Relaxed point defects in Ca6Nb10C15 (Im-3m)

Each is one defect in a periodic cell, named by the atoms that it adds and removes. Nearby atoms may have rearranged, and its site needn't be the most stable one. Unless it was free, the lattice is the bulk crystal's, which may come from another functional.

One interstitial H atom (C30Ca12HNb20, net moment 1 μB), relaxed in r2SCAN with the lattice free:
63
Lattice="-9.2391 0 0 0 -9.2391 0 0 0 9.2391" pbc="T T T"
C -4.618 -7.028 2.209
C -7.027 -4.62 2.209
C -2.21 -4.62 2.209
C -4.618 -2.211 2.209
Nb -6.928 -6.929 2.309
Nb -2.309 -6.929 2.309
Nb -9.238 -4.62 2.306
Ca -4.618 -4.62 2.331
Nb -6.928 -2.31 2.309
Nb -2.309 -2.31 2.309
Ca -9.238 0 2.281
Nb -4.618 0 2.306
C -9.238 -6.83 2.407
C -9.238 -2.409 2.407
C -6.829 0 2.407
C -2.408 0 2.407
C -7.027 -7.028 4.618
C -2.21 -7.028 4.618
Nb -9.238 -6.932 4.618
Ca -4.618 -6.907 4.618
C -9.238 -4.62 4.618
Ca -6.906 -4.62 4.618
Ca -2.331 -4.62 4.618
Nb -9.238 -2.307 4.618
Ca -4.618 -2.332 4.618
C -7.027 -2.211 4.618
C -2.21 -2.211 4.618
C -9.238 0 4.618
Nb -6.931 0 4.618
C -4.618 0 4.618
Nb -2.306 0 4.618
C -9.238 -6.83 6.829
C -9.238 -2.409 6.829
C -6.829 0 6.829
C -2.408 0 6.829
Nb -6.928 -6.929 6.927
Nb -2.309 -6.929 6.927
Nb -9.238 -4.62 6.93
Ca -4.618 -4.62 6.905
Nb -6.928 -2.31 6.927
Nb -2.309 -2.31 6.927
Nb -4.618 0 6.93
C -4.618 -7.028 7.027
C -7.027 -4.62 7.027
C -2.21 -4.62 7.027
C -4.618 -2.211 7.027
Ca -9.238 0 6.955
Ca -9.238 -6.956 9.237
Nb -4.618 -6.932 9.237
C -6.829 -6.83 9.237
C -2.408 -6.83 9.237
C -9.238 -4.62 9.237
Nb -6.931 -4.62 9.237
C -4.618 -4.62 9.237
Nb -2.306 -4.62 9.237
C -6.829 -2.409 9.237
C -2.408 -2.409 9.237
Ca -9.238 -2.283 9.237
Nb -4.618 -2.307 9.237
H -9.238 0 9.237
Ca -6.955 0 9.237
C -4.618 0 9.237
Ca -2.282 0 9.237
